Relaxed crystal structures

Tl2Ca(CO3)2 (R-3m), relaxed in optB86b-vdW:
{"group": "R-3m", "cell": {"a": 5.477, "c": 18.853}, "sites": [["Tl", "6c", 0, 0, 0.2115], ["Ca", "3a", 0, 0, 0], ["C", "6c", 0, 0, 0.4054], ["O", "18h", 0.1367, 0.8633, 0.5941]]}

CaCO3 (R-3c), relaxed in optB86b-vdW:
{"group": "R-3c", "cell": {"a": 5.014, "c": 16.864}, "sites": [["Ca", "6b", 0, 0, 0], ["C", "6a", 0, 0, 0.25], ["O", "18e", 0.2584, 0, 0.25]]}

CaCO3 (P6322), relaxed in optB86b-vdW:
{"group": "P6_322", "cell": {"a": 4.966, "c": 5.814}, "sites": [["Ca", "2c", "1/3", "2/3", 0.25], ["C", "2a", 0, 0, 0], ["O", "6g", 0.2609, 0, 0]]}

CaCO3 (R32), relaxed in optB86b-vdW:
{"group": "R32", "cell": {"a": 4.942, "c": 8.815}, "sites": [["Ca", "3a", 0, 0, 0], ["C", "3b", 0, 0, 0.5], ["O", "9e", 0.2621, 0, 0.5]]}

MgCO3 (R32), relaxed in optB86b-vdW:
{"group": "R32", "cell": {"a": 4.61, "c": 7.976}, "sites": [["Mg", "3a", 0, 0, 0], ["C", "3b", 0, 0, 0.5], ["O", "9e", 0.2804, 0, 0.5]]}

CaCO3 (P-62c), relaxed in optB86b-vdW:
{"group": "P-62c", "cell": {"a": 4.91, "c": 6.002}, "sites": [["Ca", "2c", "1/3", "2/3", 0.25], ["C", "2a", 0, 0, 0], ["O", "6g", 0.2638, 0, 0]]}

Tl2Ca(CO3)2 (P-6m2), relaxed in optB86b-vdW:
{"group": "P-6m2", "cell": {"a": 5.266, "c": 8.926}, "sites": [["Ca", "1a", 0, 0, 0], ["Tl", "2i", "2/3", "1/3", 0.2911], ["C", "2h", "1/3", "2/3", 0.1686], ["O", "6n", 0.1914, 0.8086, 0.1707]]}

CaO2 (P63/mmc), relaxed in optB86b-vdW:
{"group": "P6_3/mmc", "cell": {"a": 3.531, "c": 7.686}, "sites": [["Ca", "2c", "1/3", "2/3", 0.25], ["O", "4e", 0, 0, 0.0962]]}
